Relaxed point defects in Sr4Ti3Zr3O16 (C2)

Each is one defect in a periodic cell, named by the atoms that it adds and removes. Nearby atoms may have rearranged, and its site needn't be the most stable one. Unless it was free, the lattice is the bulk crystal's, which may come from another functional.

One interstitial Sr atom (O80Sr21Ti15Zr15, charge +2), loosely relaxed in r2SCAN:
131
Lattice="-8.4307 2.8194 0.02 -2.8102 -8.4583 0.0067 -0.0513 2.8194 21.2728" pbc="T T T"
O -4.184 -1.52 0.038
Ti -5.624 0.035 0.014
O -7.022 1.308 0.028
O -4.224 1.302 0.033
O -9.843 -4.35 0.052
O -7.012 -4.338 0.109
O -5.494 -5.873 1.921
Sr -8.466 -5.657 1.893
Sr -2.818 -5.64 1.885
O -2.705 -2.997 1.927
O -8.518 -2.812 1.942
Sr -5.639 -2.796 1.878
O -5.661 -0.15 1.911
Sr -8.423 0.004 1.913
Sr -2.826 -0.007 1.894
O -8.515 2.719 1.954
O -7.011 -4.327 3.648
O -4.211 -1.504 3.724
Ti -5.656 -5.605 3.793
O -4.208 -4.35 3.802
O -9.861 -4.314 3.815
Ti -8.451 -2.805 3.839
Ti -2.837 -2.779 3.833
O -6.999 1.295 3.79
O -4.209 1.314 3.798
O -7.043 -1.514 3.868
O -1.415 -1.519 3.894
Ti -5.63 0.01 3.852
Ti -8.446 2.826 3.866
O -4.201 -7.172 4.046
O -9.822 -1.509 4.07
Sr -8.445 -5.691 5.58
Sr -2.871 -5.639 5.631
Sr -5.633 -2.845 5.596
Sr -8.425 -0.056 5.688
Sr -2.869 -0.003 5.676
O -5.791 -5.547 5.761
O -8.234 -3.151 5.768
O -3.071 -2.772 5.766
O -5.539 -0.12 5.774
O -8.165 2.561 5.783
O -1.455 -1.446 7.357
O -6.949 -1.471 7.457
O -4.47 1.487 7.514
O -9.872 -4.266 7.634
O -4.244 -4.301 7.624
O -9.817 -1.45 7.745
Zr -5.757 -5.719 7.802
Zr -8.339 -2.859 7.794
Zr -2.826 -2.8 7.804
O -1.489 1.309 7.768
Zr -8.45 2.672 7.815
Zr -5.642 -0.058 7.999
O -7.01 -4.243 8.523
O -4.155 -1.38 8.512
O -7.172 1.232 8.537
Sr -2.826 -5.698 8.98
O -2.741 -3.1 10.018
O -8.524 2.989 10.04
O -5.504 -5.804 10.058
O -8.597 -2.773 10.061
O -5.633 -0.053 10.203
Zr -7.039 -4.286 10.581
Zr -4.241 -1.543 10.617
Zr -7.039 1.43 10.626
Zr -9.741 -1.377 11.004
Zr -1.536 1.253 10.98
O -5.645 -2.908 11.11
O -5.636 2.807 11.106
O -2.817 -0.207 11.238
O -8.454 0.086 11.259
O -2.833 -5.692 11.351
O -7.019 -4.298 12.775
O -4.199 -1.587 12.811
O -7.068 1.49 12.824
O -9.801 -1.406 13.037
O -1.451 1.292 13.007
Zr -2.83 -5.702 13.445
Zr -5.657 -2.905 13.356
Zr -5.618 2.793 13.358
Zr -2.919 -0.158 13.45
Zr -8.359 0.053 13.46
O -6.948 -1.384 13.73
O -4.209 1.375 13.733
O -4.201 -4.26 13.804
O -9.741 -4.18 13.816
O -1.381 -1.418 13.842
O -2.946 -5.829 15.519
O -5.74 -2.968 15.484
O -3.013 -0.218 15.513
O -8.399 -0.069 15.524
O -5.718 2.647 15.488
Sr -2.84 -2.861 15.626
Sr -8.429 -2.815 15.619
Sr -8.431 2.807 15.637
Sr -2.831 2.786 15.607
Sr -5.656 -0.023 15.664
Ti -2.855 -5.633 17.435
O -7.075 -4.359 17.395
Ti -5.681 -2.822 17.428
O -4.279 -1.562 17.439
O -9.895 -1.525 17.355
O -7.06 -1.519 17.449
O -1.438 -1.525 17.448
Ti -2.869 -0.003 17.446
O -1.471 1.263 17.397
Ti -5.665 2.827 17.427
O -7.048 4.127 17.446
O -4.256 -4.347 17.463
Ti -8.472 0.013 17.462
O -7.082 1.301 17.484
O -4.254 1.298 17.451
O -2.828 -5.782 19.342
O -2.904 -0.132 19.349
O -5.732 -2.949 19.367
Sr -8.482 -2.837 19.386
Sr -2.878 -2.824 19.369
O -8.493 -0.212 19.366
Sr -5.666 0.002 19.385
O -5.643 2.712 19.361
Sr -8.47 2.826 19.386
Sr -2.88 2.818 19.37
O -4.246 -4.339 21.204
O -9.88 1.301 21.208
O -7.087 1.285 21.235
O -1.454 1.295 21.242
Ti -2.877 -5.61 21.267
Ti -5.675 -2.792 21.277
O -4.276 -1.518 21.278
Ti -8.501 0.034 21.275
Ti -2.853 0.024 21.271

One interstitial Zr atom (O80Sr20Ti15Zr16, charge +4), loosely relaxed in r2SCAN:
131
Lattice="-8.4307 2.8194 0.02 -2.8102 -8.4583 0.0067 -0.0513 2.8194 21.2728" pbc="T T T"
O -9.829 -4.353 0.041
Ti -5.63 0.022 0.016
O -4.225 1.279 0.033
O -4.183 -7.161 0.059
O -4.2 -1.516 0.077
O -5.62 -5.743 1.938
Sr -8.412 -5.648 1.894
Sr -2.811 -5.624 1.889
O -2.726 -2.963 1.933
Sr -5.633 -2.823 1.912
O -5.75 -0.13 1.944
Sr -8.444 -0.015 1.918
Sr -2.811 0.004 1.906
O -8.388 -2.887 1.966
O -8.404 2.622 1.959
O -9.822 -4.355 3.771
O -4.224 -4.338 3.835
O -4.207 -1.519 3.792
O -4.243 1.299 3.791
Ti -8.415 2.831 3.836
O -4.185 -7.17 3.873
Ti -5.63 -5.622 3.851
O -7.017 -4.335 3.942
Ti -8.46 -2.834 3.857
Ti -2.825 -2.795 3.852
O -1.394 -1.49 3.939
Ti -5.633 -0.001 3.87
O -7.056 -1.563 4.003
O -9.821 -1.53 3.952
O -7.036 1.283 4
Sr -8.412 -5.711 5.632
Sr -2.878 -5.662 5.629
Sr -5.597 -2.85 5.7
Sr -8.474 -0.055 5.689
Sr -2.828 -0.039 5.661
O -5.603 -5.818 5.803
O -2.887 -2.909 5.781
O -5.455 -0.153 5.8
O -8.657 -3.128 5.969
O -8.241 2.955 5.959
O -1.434 -1.498 7.431
O -7.095 -1.415 7.443
O -4.155 -4.397 7.538
O -4.461 1.565 7.595
Zr -5.651 -5.715 7.904
Zr -2.845 -2.895 7.884
Zr -8.406 -2.837 7.943
Zr -5.632 -0.054 7.885
Zr -8.498 2.7 7.934
O -4.241 -1.472 8.384
O -9.865 -4.299 8.501
O -6.881 -4.112 8.497
O -9.782 -1.398 8.523
O -7.179 1.224 8.519
O -1.59 1.176 8.468
O -5.671 -5.733 10.086
O -2.842 -2.795 10.062
O -5.634 -0.166 10.069
O -8.439 -2.861 10.334
O -8.471 2.728 10.323
Zr -9.862 -4.297 10.643
Zr -6.829 -4.252 10.639
Zr -4.249 -1.489 10.634
Zr -9.927 -1.265 10.645
Zr -7.003 1.1 10.63
Zr -1.671 1.275 10.634
O -2.875 -5.703 10.938
O -5.63 2.729 10.948
O -5.542 -2.903 11.201
O -8.461 -0.083 11.186
O -2.924 -0.102 11.196
O -1.555 1.456 12.744
O -6.96 -4.407 12.764
O -9.869 -4.303 12.789
O -10.031 -1.333 12.796
O -6.882 1.17 12.784
O -4.25 -1.483 12.888
Zr -2.895 -5.674 13.337
Zr -5.607 2.698 13.34
Zr -5.664 -2.891 13.382
Zr -8.469 -0.072 13.37
Zr -2.837 -0.084 13.379
O -7.173 -1.592 13.719
O -1.249 -1.302 13.673
O -4.257 -4.3 13.828
O -4.202 1.359 13.841
O -11.072 -3.137 15.332
O -5.884 2.944 15.313
O -5.684 -2.863 15.484
O -2.888 -0.25 15.471
O -8.512 -0.111 15.477
Sr -2.849 -2.857 15.592
Sr -8.438 -2.838 15.647
Sr -5.668 -0.09 15.569
Sr -2.863 2.796 15.585
Sr -8.496 2.717 15.659
O -7.079 -4.364 17.348
O -4.212 -4.368 17.288
O -4.279 1.309 17.274
O -1.463 1.301 17.308
Ti -2.848 -5.659 17.419
Ti -5.667 -2.814 17.421
O -9.882 -1.547 17.368
O -4.262 -1.538 17.444
Ti -8.485 -0.004 17.431
Ti -2.884 0.009 17.39
O -7.059 1.284 17.357
Ti -5.687 2.822 17.449
O -7.053 -1.529 17.463
O -1.426 -1.518 17.463
O -7.071 4.101 17.534
O -2.909 -5.709 19.313
O -5.645 -3.033 19.346
O -8.484 -0.16 19.35
O -2.896 -0.036 19.321
O -5.589 2.645 19.321
Sr -8.473 -2.828 19.388
Sr -2.858 -2.816 19.36
Sr -5.666 -0.01 19.362
Sr -8.512 2.814 19.386
Sr -2.863 2.806 19.365
O -9.866 1.297 21.249
O -7.075 1.289 21.225
O -7.059 4.118 21.205
Ti -2.861 -5.612 21.271
Ti -5.66 -2.792 21.276
O -7.051 -1.528 21.272
O -4.257 -1.52 21.254
Ti -8.477 0.032 21.262
Ti -2.865 0.043 21.274
O -1.447 1.302 21.251

One interstitial Ti atom (O80Sr20Ti16Zr15, charge +4), loosely relaxed in r2SCAN:
131
Lattice="-8.4307 2.8194 0.02 -2.8102 -8.4583 0.0067 -0.0513 2.8194 21.2728" pbc="T T T"
Ti -2.811 -8.419 0.009
Ti -2.813 -2.764 0.01
Ti -5.63 0.033 0.031
O -4.224 1.29 0.04
O -4.184 -7.15 0.07
O -9.828 -4.343 0.057
O -4.2 -1.504 0.084
O -5.623 -5.731 1.949
Sr -8.41 -5.636 1.907
Sr -2.812 -5.608 1.9
O -2.722 -2.935 1.948
Sr -5.63 -2.811 1.928
Sr -8.445 -0.002 1.934
Sr -2.813 0.019 1.923
O -8.382 -2.873 1.98
O -5.746 -0.121 1.959
O -8.413 2.635 1.974
O -9.82 -4.343 3.785
O -4.223 -4.321 3.844
O -4.206 -1.505 3.823
O -4.244 1.311 3.812
O -4.184 -7.155 3.895
Ti -5.63 -5.606 3.866
Ti -8.461 -2.822 3.867
Ti -2.822 -2.775 3.872
Ti -5.637 0.011 3.894
Ti -8.417 2.844 3.853
O -7.018 -4.32 3.957
O -7.057 -1.551 4.029
O -9.819 -1.517 3.964
O -1.39 -1.472 3.968
O -7.04 1.296 4.018
Sr -8.401 -5.708 5.644
Sr -2.884 -5.635 5.639
Sr -5.597 -2.839 5.727
Sr -8.472 -0.045 5.733
Sr -2.832 -0.018 5.696
O -5.601 -5.794 5.818
O -2.868 -2.9 5.803
O -5.476 -0.136 5.822
O -8.675 -3.127 6.008
O -8.222 2.989 5.998
O -1.438 -1.464 7.479
O -7.077 -1.432 7.493
O -4.159 -4.378 7.55
O -4.436 1.559 7.6
Zr -5.647 -5.699 7.939
Zr -2.84 -2.883 7.917
Zr -5.631 -0.041 7.921
Zr -8.421 -2.841 7.971
Zr -8.482 2.731 7.964
O -4.231 -1.455 8.41
O -6.901 -4.117 8.519
O -9.759 -1.372 8.532
O -7.187 1.232 8.522
O -1.577 1.2 8.49
O -9.866 -4.285 8.637
O -5.655 -5.707 10.13
O -2.925 -2.89 10.096
O -5.575 -0.07 10.103
O -8.526 -2.927 10.389
O -8.397 2.803 10.37
Zr -4.249 -1.478 10.648
Zr -7.011 1.157 10.64
Zr -1.625 1.292 10.648
Ti -9.866 -4.293 10.655
Zr -6.874 -4.249 10.657
Zr -9.921 -1.301 10.654
O -2.8 -5.776 10.915
O -5.7 2.821 10.92
O -5.655 -2.807 11.197
O -8.47 -0.064 11.169
O -2.842 -0.149 11.189
O -9.87 -4.298 12.681
O -6.95 -4.414 12.784
O -10.011 -1.345 12.803
O -6.891 1.193 12.783
O -1.559 1.476 12.762
O -4.234 -1.487 12.886
Zr -2.877 -5.683 13.334
Zr -5.624 2.722 13.334
Zr -5.663 -2.882 13.374
Zr -8.466 -0.062 13.359
Zr -2.832 -0.074 13.372
O -7.154 -1.565 13.739
O -1.253 -1.303 13.689
O -4.235 -4.285 13.8
O -4.228 1.354 13.814
O -11.055 -3.143 15.321
O -5.897 2.973 15.298
O -5.682 -2.874 15.484
O -2.881 -0.22 15.472
O -8.514 -0.103 15.482
Sr -2.844 -2.845 15.583
Sr -5.667 -0.08 15.563
Sr -2.862 2.805 15.564
Sr -8.424 -2.822 15.659
Sr -8.506 2.72 15.671
O -4.208 -4.364 17.284
O -4.28 1.323 17.275
O -1.461 1.312 17.319
Ti -2.845 -5.651 17.43
O -7.077 -4.357 17.355
Ti -5.661 -2.807 17.421
O -9.879 -1.539 17.372
O -4.258 -1.529 17.435
Ti -8.484 0.006 17.431
Ti -2.885 0.024 17.393
O -7.056 1.294 17.358
O -7.047 -1.52 17.467
O -1.425 -1.508 17.468
Ti -5.685 2.832 17.46
O -7.071 4.11 17.54
O -2.903 -5.691 19.321
O -2.902 -0.029 19.327
O -5.593 2.658 19.327
O -5.634 -3.019 19.351
Sr -8.47 -2.816 19.396
Sr -2.856 -2.802 19.364
O -8.483 -0.148 19.357
Sr -5.666 -0.001 19.368
Sr -8.51 2.823 19.395
Sr -2.862 2.818 19.371
O -7.073 1.299 21.235
O -7.059 4.129 21.219
Ti -5.659 -2.781 21.284
O -7.05 -1.517 21.279
O -4.256 -1.509 21.27
Ti -8.475 0.043 21.267
O -9.866 1.308 21.262
O -1.445 1.312 21.252

One interstitial Ti atom (O80Sr20Ti16Zr15, charge +3, atomic moments summing to 0.9 μB), loosely relaxed in r2SCAN:
131
Lattice="-8.4307 2.8194 0.02 -2.8102 -8.4583 0.0067 -0.0513 2.8194 21.2728" pbc="T T T"
Ti -2.81 -8.416 0.01
Ti -2.812 -2.761 0.011
Ti -5.63 0.037 0.029
O -4.223 1.294 0.042
O -4.181 -7.144 0.079
O -9.825 -4.339 0.064
O -4.199 -1.498 0.095
O -5.63 -5.729 1.946
Sr -8.41 -5.633 1.912
Sr -2.81 -5.605 1.908
O -2.707 -2.934 1.943
Sr -5.633 -2.806 1.93
Sr -8.443 0 1.941
Sr -2.811 0.024 1.927
O -8.386 -2.862 1.981
O -5.756 -0.107 1.955
O -8.41 2.633 1.974
O -9.818 -4.341 3.773
O -4.222 -4.313 3.828
O -4.204 -1.497 3.795
O -4.245 1.318 3.814
O -4.186 -7.151 3.883
Ti -5.628 -5.6 3.872
O -7.02 -4.315 3.949
Ti -8.463 -2.819 3.878
Ti -2.823 -2.77 3.878
Ti -5.638 0.014 3.904
Ti -8.418 2.85 3.864
O -7.056 -1.55 4.018
O -9.819 -1.511 3.966
O -1.388 -1.467 3.964
O -7.04 1.3 4.027
Sr -2.878 -5.634 5.65
Sr -8.397 -5.701 5.66
Sr -5.593 -2.842 5.739
Sr -8.468 -0.052 5.74
Sr -2.831 -0.007 5.718
O -5.6 -5.771 5.803
O -2.888 -2.879 5.792
O -5.477 -0.151 5.809
O -8.683 -3.123 5.994
O -8.233 3.004 5.985
O -4.153 -4.371 7.542
O -1.426 -1.476 7.455
O -7.071 -1.444 7.473
O -4.386 1.502 7.561
Zr -5.641 -5.695 7.948
Zr -2.831 -2.878 7.933
Zr -5.636 -0.053 7.938
Zr -8.424 -2.847 7.98
Zr -8.482 2.732 7.975
O -4.235 -1.465 8.408
O -6.919 -4.147 8.483
O -9.775 -1.388 8.504
O -7.159 1.246 8.487
O -1.562 1.214 8.464
O -9.86 -4.297 8.621
O -5.655 -5.72 10.099
O -2.853 -2.831 10.089
O -5.647 -0.135 10.094
O -8.461 -2.876 10.336
O -8.474 2.725 10.318
Zr -4.251 -1.486 10.649
Zr -7.032 1.196 10.64
Zr -1.579 1.301 10.646
Ti -9.873 -4.308 10.657
Zr -6.917 -4.281 10.653
Zr -9.903 -1.344 10.658
O -2.864 -5.709 10.968
O -5.637 2.74 10.973
O -5.595 -2.889 11.2
O -8.469 -0.07 11.196
O -2.905 -0.084 11.193
O -9.873 -4.303 12.698
O -6.961 -4.404 12.808
O -9.994 -1.364 12.827
O -6.918 1.207 12.812
O -1.542 1.45 12.793
O -4.246 -1.484 12.886
Zr -2.874 -5.682 13.327
Zr -5.629 2.722 13.328
Zr -5.66 -2.89 13.359
Zr -8.466 -0.067 13.352
Zr -2.842 -0.069 13.354
O -7.148 -1.569 13.745
O -1.31 -1.354 13.719
O -4.242 -4.293 13.821
O -4.239 1.345 13.832
O -11.049 -3.141 15.337
O -5.897 2.977 15.314
O -5.671 -2.859 15.494
O -2.881 -0.205 15.483
O -8.484 -0.092 15.498
Sr -5.678 -0.078 15.549
Sr -8.428 -2.827 15.643
Sr -2.842 -2.841 15.563
Sr -2.872 2.801 15.557
Sr -8.511 2.716 15.655
O -4.207 -4.36 17.284
O -4.284 1.325 17.285
O -1.458 1.313 17.328
Ti -2.845 -5.648 17.417
O -7.074 -4.354 17.357
Ti -5.662 -2.805 17.414
O -9.876 -1.536 17.37
O -4.253 -1.528 17.446
Ti -8.484 0.007 17.427
Ti -2.89 0.026 17.385
O -7.054 1.299 17.378
O -7.046 -1.518 17.481
O -1.425 -1.506 17.472
Ti -5.689 2.836 17.451
O -7.07 4.114 17.557
O -2.901 -5.677 19.321
O -2.905 -0.021 19.331
O -5.581 2.664 19.327
O -5.627 -3.021 19.355
Sr -8.472 -2.814 19.391
Sr -2.857 -2.8 19.36
O -8.489 -0.15 19.363
Sr -5.665 0.002 19.367
Sr -8.515 2.829 19.389
Sr -2.86 2.819 19.366
O -7.072 1.303 21.23
O -1.442 1.318 21.249
O -7.06 4.135 21.21
Ti -5.658 -2.778 21.283
O -7.05 -1.513 21.279
O -4.253 -1.506 21.275
Ti -8.476 0.046 21.269
O -9.865 1.313 21.257

O in place of one Sr atom (O81Sr19Ti15Zr15, charge -2), loosely relaxed in r2SCAN:
130
Lattice="-8.4307 2.8194 0.02 -2.8102 -8.4583 0.0067 -0.0513 2.8194 21.2728" pbc="T T T"
Ti -2.82 -8.434 0.027
Ti -5.611 -5.62 0.036
O -9.832 -4.346 0.033
O -7.011 -4.341 0.048
Ti -8.449 -2.787 0.039
Ti -2.815 -2.797 0.027
Ti -5.636 0.019 0.014
O -5.555 -5.82 1.911
Sr -8.423 -5.643 1.947
O -2.728 -2.948 1.907
O -8.452 -2.836 1.93
O -5.684 -0.148 1.903
O -8.486 2.687 1.932
Sr -2.804 -5.626 2.022
Sr -5.665 -2.816 1.964
Sr -8.454 0.011 1.995
Sr -2.809 -0.009 1.963
O -9.809 -4.355 3.734
O -7.003 -4.354 3.734
O -4.254 -4.264 3.761
O -4.199 -1.488 3.76
O -7.024 1.268 3.844
O -4.236 1.296 3.792
O -4.252 -7.182 3.903
Ti -5.576 -5.592 3.911
Ti -2.833 -2.818 3.94
O -7.02 -1.543 3.901
O -1.417 -1.492 3.885
O -9.775 -1.445 3.944
Ti -5.638 -0.01 3.875
Ti -8.495 -2.813 3.967
Ti -8.449 2.894 3.957
Sr -8.411 -5.693 5.593
Sr -5.631 -2.868 5.745
Sr -8.458 0.007 5.74
Sr -2.867 -0.003 5.715
O -5.774 -5.628 5.795
O -8.284 -3.111 5.81
O -2.983 -2.709 5.797
O -5.541 -0.1 5.799
O -8.257 2.606 5.811
O -7.063 -1.458 7.47
O -1.493 -1.38 7.451
O -4.301 -4.19 7.601
O -10.397 -3.747 7.579
O -4.429 1.533 7.582
O -9.34 -4.814 7.763
Zr -5.645 -5.642 7.936
Zr -2.845 -2.878 7.928
Zr -8.458 -2.844 7.925
Zr -8.504 2.785 7.93
Zr -5.674 -0.019 7.96
O -4.216 -1.389 8.443
O -6.909 -4.11 8.507
O -9.714 -1.267 8.473
O -7.271 1.173 8.478
O -1.636 1.238 8.451
O -5.664 -5.677 10.135
O -8.531 -2.9 10.103
O -2.882 -2.885 10.107
O -5.646 -0.018 10.127
O -8.43 2.839 10.096
Zr -7.064 -4.258 10.601
Zr -4.255 -1.45 10.602
Zr -9.87 -1.442 10.611
Zr -7.087 1.368 10.599
Zr -1.465 1.365 10.593
O -2.868 -5.666 11.121
O -2.831 -0.068 11.143
O -5.655 2.769 11.13
O -5.686 -2.827 11.151
O -8.48 -0.032 11.162
O -7.049 -4.274 12.833
O -9.843 -1.472 12.828
O -4.243 -1.452 12.818
O -7.058 1.364 12.818
O -1.434 1.36 12.806
Zr -2.84 -5.689 13.279
Zr -5.651 -2.864 13.304
Zr -2.842 -0.051 13.301
Zr -8.461 -0.049 13.315
Zr -5.652 2.769 13.283
O -9.829 -4.246 13.738
O -4.194 -4.233 13.719
O -1.4 -1.427 13.725
O -4.207 1.398 13.735
O -7.011 -1.417 13.757
O -2.929 -5.786 15.445
O -5.715 -2.971 15.457
Sr -2.832 -2.83 15.549
O -8.528 -0.119 15.469
O -2.901 -0.139 15.454
O -5.739 2.671 15.453
Sr -2.827 2.809 15.543
Sr -8.454 -2.831 15.551
Sr -5.642 -0.008 15.555
Sr -8.451 2.81 15.559
Ti -2.86 -5.631 17.393
O -7.08 -4.352 17.364
O -4.257 -4.34 17.428
Ti -5.674 -2.812 17.399
O -9.891 -1.535 17.354
O -7.063 -1.519 17.402
O -4.27 -1.538 17.362
O -1.444 -1.52 17.431
Ti -8.483 0.004 17.417
Ti -2.863 0.009 17.402
O -7.08 1.283 17.397
O -4.256 1.304 17.4
O -1.457 1.284 17.378
Ti -5.67 2.827 17.39
O -7.063 4.119 17.418
O -2.834 -5.759 19.313
O -5.703 -2.934 19.328
O -8.491 -0.188 19.332
O -2.909 -0.126 19.313
O -5.657 2.693 19.321
Sr -8.489 -2.82 19.384
Sr -2.871 -2.822 19.373
Sr -5.676 -0.005 19.377
Sr -8.49 2.825 19.379
Sr -2.87 2.819 19.369
O -4.252 -4.339 21.21
O -9.88 1.305 21.21
O -7.081 1.29 21.203
O -1.456 1.297 21.204
O -4.262 -1.526 21.264
O -4.255 1.298 21.28
O -7.07 4.124 21.254
O -4.274 4.105 21.266

O in place of one Sr atom (O81Sr19Ti15Zr15, charge -4), loosely relaxed in r2SCAN:
130
Lattice="-8.4307 2.8194 0.02 -2.8102 -8.4583 0.0067 -0.0513 2.8194 21.2728" pbc="T T T"
Ti -2.809 -2.8 0.044
Ti -5.616 0.026 0.025
Ti -2.84 -8.426 0.063
Ti -5.649 -5.61 0.053
O -4.228 -4.316 0.071
Ti -8.463 -2.795 0.059
O -7.052 -1.512 0.069
O -5.794 -5.732 1.88
O -8.589 -2.96 1.92
O -2.697 -2.801 1.915
O -5.471 -0.12 1.87
O -8.467 2.753 1.869
Sr -5.641 -2.814 1.982
Sr -2.769 -0.015 2.036
Sr -8.457 0.07 2.036
Sr -2.795 -5.697 2.099
Sr -8.517 -5.641 2.054
O -4.319 -7.018 3.64
O -4.273 -4.221 3.687
O -6.954 1.229 3.656
O -7.098 -4.27 3.769
O -7.038 -1.53 3.772
O -4.176 -1.496 3.816
Ti -5.537 -5.644 3.928
O -9.79 -1.393 3.88
Ti -5.635 0.021 3.884
O -4.228 1.333 3.914
O -9.879 -4.352 3.973
Ti -8.448 -2.866 3.962
Ti -2.813 -2.847 3.974
O -1.395 -1.368 4.065
Ti -8.539 2.983 4.502
Sr -8.285 -5.602 5.747
Sr -5.616 -2.87 5.72
O -5.748 -5.456 5.778
O -8.273 -2.917 5.835
O -2.979 -2.81 5.823
Sr -8.434 -0.185 5.773
O -5.628 -0.183 5.8
Sr -3.019 -0.134 5.79
O -7.671 2.033 5.919
O -0.891 0.933 5.996
O -1.413 -1.51 7.474
O -4.236 1.396 7.495
O -9.638 -4.449 7.643
O -6.988 -1.5 7.625
O -4.402 -4.071 7.675
Zr -8.459 2.837 7.734
Zr -5.541 -5.683 7.9
Zr -8.446 -2.914 7.983
Zr -2.819 -2.886 7.964
Zr -5.658 -0.014 7.975
O -7.013 -4.312 8.494
O -9.849 -1.487 8.485
O -4.127 -1.342 8.466
O -7.099 1.298 8.512
O -1.399 1.395 8.545
O -5.627 -5.713 10.142
O -2.814 -2.878 10.135
O -5.621 -0.04 10.15
O -8.448 2.775 10.116
O -8.433 -2.878 10.156
Zr -7.009 -4.311 10.602
Zr -9.835 -1.474 10.643
Zr -4.222 -1.447 10.61
Zr -1.393 1.338 10.614
Zr -7.077 1.386 10.585
O -5.625 -2.867 11.137
O -5.642 2.77 11.144
O -2.818 -5.688 11.162
O -8.444 -0.051 11.164
O -2.808 -0.061 11.161
O -7.02 -4.284 12.821
O -9.82 -1.474 12.84
O -4.221 -1.464 12.828
O -7.065 1.396 12.874
O -1.409 1.363 12.879
Zr -2.827 -5.677 13.314
Zr -5.643 -2.868 13.296
Zr -8.444 -0.045 13.319
Zr -2.83 -0.049 13.305
Zr -5.639 2.782 13.291
O -4.166 -4.204 13.729
O -6.963 -1.387 13.738
O -1.39 -1.429 13.734
O -4.215 1.386 13.71
O -9.803 -4.227 13.754
O -2.898 -5.756 15.448
O -5.784 -3.025 15.446
O -8.585 -0.204 15.445
O -2.907 -0.115 15.435
Sr -2.809 -2.836 15.545
Sr -5.614 0.008 15.541
O -5.629 2.749 15.451
Sr -8.454 2.837 15.549
Sr -8.449 -2.84 15.57
Sr -2.843 2.808 15.553
O -7.081 1.298 17.247
O -4.27 -1.529 17.277
O -1.467 1.289 17.343
Ti -2.859 -5.623 17.419
O -4.263 -4.327 17.403
Ti -5.669 -2.805 17.402
O -9.891 -1.518 17.414
O -7.064 -1.503 17.389
O -1.438 -1.502 17.361
Ti -8.478 0.016 17.397
Ti -2.861 0.003 17.401
O -4.256 1.308 17.413
Ti -5.672 2.828 17.411
O -7.063 4.129 17.39
O -7.082 -4.347 17.465
O -2.884 -5.788 19.281
O -5.626 -2.842 19.299
O -2.897 -0.178 19.288
O -8.446 -0.044 19.297
O -5.787 2.621 19.304
Sr -8.497 -2.798 19.4
Sr -2.885 -2.819 19.406
Sr -5.692 -0.013 19.399
Sr -8.487 2.817 19.406
Sr -2.847 2.82 19.381
O -4.282 4.131 21.105
O -4.294 -4.3 21.219
O -9.909 -1.495 21.171
O -7.095 -1.473 21.209
O -9.894 1.328 21.22
O -4.251 1.298 21.178
O -1.463 1.313 21.166
O -7.058 4.133 21.273
